Relaxed surfaces of NiOsSb4 (P2/m)

Miller indices refer to the conventional cell with roughly a = 5.8 Å, b = 3.4 Å, c = 6.6 Å, beta = 90.3°. A slab's termination, or an adsorbate's site, needn't be the most stable one. Unless it was free, the lattice is the bulk crystal's, which may come from another functional.

A (110) slab with H added as an adsorbate (1 H, 6 Ni, 6 Os and 24 Sb atoms), relaxed in RPBE with the first 20 atoms held:
37
Lattice="6.7674 0 0 0.0473 13.2649 0 0 0 21.6016" pbc="T T F"
Sb 0.572 4.354 6.059
Sb 3.968 5.743 6.114
Sb 0.596 10.987 6.059
Sb 3.991 12.375 6.114
Ni 1.634 6.619 6.762
Ni 1.658 13.252 6.762
Os 5.012 3.457 6.889
Os 5.035 10.09 6.889
Sb 6.021 0.981 7
Sb 2.594 2.418 7.014
Sb 6.045 7.614 7
Sb 2.618 9.051 7.014
Sb 2.389 5.695 9.015
Sb 2.413 12.328 9.015
Sb 5.829 4.33 9.133
Sb 5.852 10.962 9.133
Ni 0 0 9.551
Os 3.395 3.316 9.551
Ni 0.024 6.632 9.551
Os 3.419 9.949 9.551
Sb 0.964 2.307 9.976
Sb 0.981 8.94 9.978
Sb 4.4 0.941 10.082
Sb 4.422 7.573 10.086
Sb 4.23 4.257 12.085
Sb 0.813 5.686 12.07
Sb 4.248 10.839 12.084
Sb 0.827 12.276 12.073
Os 1.826 9.813 12.217
Os 1.852 3.233 12.299
Ni 5.221 6.665 12.331
Ni 5.23 13.26 12.309
Sb 6.229 2.233 12.876
Sb 2.855 0.867 12.983
Sb 2.884 7.535 12.989
Sb 6.266 8.921 13.054
H 1.902 3.601 13.908

A (110) slab with O added as an adsorbate (6 Ni, 1 O, 6 Os and 24 Sb atoms), relaxed in RPBE with the first 20 atoms held:
37
Lattice="6.7674 0 0 0.0473 13.2649 0 0 0 21.6016" pbc="T T F"
Sb 0.572 4.354 6.059
Sb 3.968 5.743 6.114
Sb 0.596 10.987 6.059
Sb 3.991 12.375 6.114
Ni 1.634 6.619 6.762
Ni 1.658 13.252 6.762
Os 5.012 3.457 6.889
Os 5.035 10.09 6.889
Sb 6.021 0.981 7
Sb 2.594 2.418 7.014
Sb 6.045 7.614 7
Sb 2.618 9.051 7.014
Sb 2.389 5.695 9.015
Sb 2.413 12.328 9.015
Sb 5.829 4.33 9.133
Sb 5.852 10.962 9.133
Ni 0 0 9.551
Os 3.395 3.316 9.551
Ni 0.024 6.632 9.551
Os 3.419 9.949 9.551
Sb 4.379 0.931 10.007
Sb 0.983 8.951 9.985
Sb 4.419 7.577 10.091
Sb 0.974 2.343 10.165
Sb 4.275 4.243 11.969
Sb 0.852 5.84 12.033
Sb 0.831 12.285 12.046
Sb 4.259 10.826 12.065
Ni 5.196 0.011 12.213
Os 1.823 9.819 12.228
Ni 5.214 6.67 12.325
Sb 6.189 2.236 12.947
Os 1.937 3.345 12.912
Sb 2.893 0.81 13.023
Sb 2.922 7.583 13.094
Sb 6.276 8.934 13.119
O 1.989 3.86 14.558

A (110) slab with O added as an adsorbate (6 Ni, 1 O, 6 Os and 24 Sb atoms), relaxed in RPBE with the first 20 atoms held:
37
Lattice="6.7674 0 0 0.0473 13.2649 0 0 0 21.6016" pbc="T T F"
Sb 0.572 4.354 6.059
Sb 3.968 5.743 6.114
Sb 0.596 10.987 6.059
Sb 3.991 12.375 6.114
Ni 1.634 6.619 6.762
Ni 1.658 13.252 6.762
Os 5.012 3.457 6.889
Os 5.035 10.09 6.889
Sb 6.021 0.981 7
Sb 2.594 2.418 7.014
Sb 6.045 7.614 7
Sb 2.618 9.051 7.014
Sb 2.389 5.695 9.015
Sb 2.413 12.328 9.015
Sb 5.829 4.33 9.133
Sb 5.852 10.962 9.133
Ni 0 0 9.551
Os 3.395 3.316 9.551
Ni 0.024 6.632 9.551
Os 3.419 9.949 9.551
Sb 0.961 2.293 9.943
Sb 0.987 8.927 9.977
Sb 4.395 0.939 10.098
Sb 4.416 7.568 10.095
Sb 4.162 4.241 12.071
Sb 4.293 10.869 12.053
Sb 0.817 12.323 12.117
Os 1.767 3.137 12.192
Sb 0.623 5.518 12.205
Os 1.861 9.865 12.171
Ni 5.172 0.023 12.331
Ni 5.156 6.685 12.333
Sb 2.845 0.895 13.056
Sb 6.193 2.272 13.052
Sb 6.335 8.948 13.058
Sb 3.084 7.852 13.319
O 1.744 6.393 13.63

A (110) slab (6 Ni, 6 Os and 24 Sb atoms), relaxed in RPBE with the first 20 atoms held:
36
Lattice="6.7674 0 0 0.0473 13.2649 0 0 0 21.6016" pbc="T T F"
Sb 0.572 4.354 6.059
Sb 3.968 5.743 6.114
Sb 0.596 10.987 6.059
Sb 3.991 12.375 6.114
Ni 1.634 6.619 6.762
Ni 1.658 13.252 6.762
Os 5.012 3.457 6.889
Os 5.035 10.09 6.889
Sb 6.021 0.981 7
Sb 2.594 2.418 7.014
Sb 6.045 7.614 7
Sb 2.618 9.051 7.014
Sb 2.389 5.695 9.015
Sb 2.413 12.328 9.015
Sb 5.829 4.33 9.133
Sb 5.852 10.962 9.133
Ni 0 0 9.551
Os 3.395 3.316 9.551
Ni 0.024 6.632 9.551
Os 3.419 9.949 9.551
Sb 0.96 2.303 9.97
Sb 0.984 8.936 9.97
Sb 4.399 0.939 10.086
Sb 4.423 7.572 10.087
Sb 4.196 4.215 12.084
Sb 0.764 5.649 12.099
Sb 4.22 10.847 12.085
Sb 0.787 12.28 12.101
Os 1.777 3.177 12.215
Os 1.801 9.809 12.216
Ni 5.155 0.013 12.336
Ni 5.177 6.645 12.337
Sb 2.818 0.89 12.978
Sb 6.211 2.276 13.038
Sb 2.842 7.522 12.978
Sb 6.234 8.908 13.038
